Relaxed surfaces of Cu2SiS3 (Imm2)

Miller indices refer to the conventional cell with roughly a = 3.6 Å, b = 11.0 Å, c = 5.3 Å. A slab's termination, or an adsorbate's site, needn't be the most stable one. Unless it was free, the lattice is the bulk crystal's, which may come from another functional.

A (100) slab (12 Cu, 18 S and 6 Si atoms), relaxed in r2SCAN:
36
Lattice="5.2737 0 0 0 10.9177 0 0 0 23.2252" pbc="T T F"
S 1.257 1.742 6.717
S 1.257 9.176 6.717
S 1.423 5.459 7.126
Cu 0.354 3.558 7.633
Cu 0.354 7.36 7.633
Si 0.756 0 7.732
Cu 2.283 1.766 8.725
Cu 2.283 9.151 8.725
S 3.784 3.614 8.841
Si 2.705 5.459 8.761
S 3.784 7.304 8.841
S 4.216 0 8.984
Cu 5.265 3.619 10.573
Cu 5.265 7.299 10.573
S 1.436 5.459 10.661
Si 0.143 0 10.821
S 1.33 1.755 10.767
S 1.33 9.163 10.767
Si 2.78 5.459 12.404
S 3.967 3.704 12.458
S 3.967 7.214 12.458
S 4.073 0 12.564
Cu 2.628 1.84 12.653
Cu 2.628 9.077 12.653
S 1.58 5.459 14.241
S 1.147 1.845 14.384
S 1.147 9.073 14.384
Si 0.069 0 14.465
Cu 4.92 3.692 14.5
Cu 4.92 7.225 14.5
Si 3.393 5.459 15.493
Cu 2.991 1.901 15.592
Cu 2.991 9.017 15.592
S 4.06 0 16.099
S 3.894 3.717 16.508
S 3.894 7.201 16.508

A (010) slab (6 Cu, 9 S and 3 Si atoms), relaxed in r2SCAN:
18
Lattice="3.6341 0 0 0 5.2737 0 0 0 28.6213" pbc="T T F"
S 1.817 3.913 7.017
Cu 0 5.025 7.666
Si 1.817 2.9 8.829
S 0 1.557 8.891
Cu 0 0.047 10.62
S 1.817 3.964 10.645
S 0 1.316 12.534
Cu 1.817 2.674 12.528
Si 0 0.205 14.311
S 1.817 4.129 14.311
S 0 1.316 16.088
Cu 1.817 2.674 16.094
Cu 0 0.047 18.001
S 1.817 3.964 17.976
S 0 1.557 19.73
Si 1.817 2.9 19.793
Cu 0 5.025 20.955
S 1.817 3.913 21.604
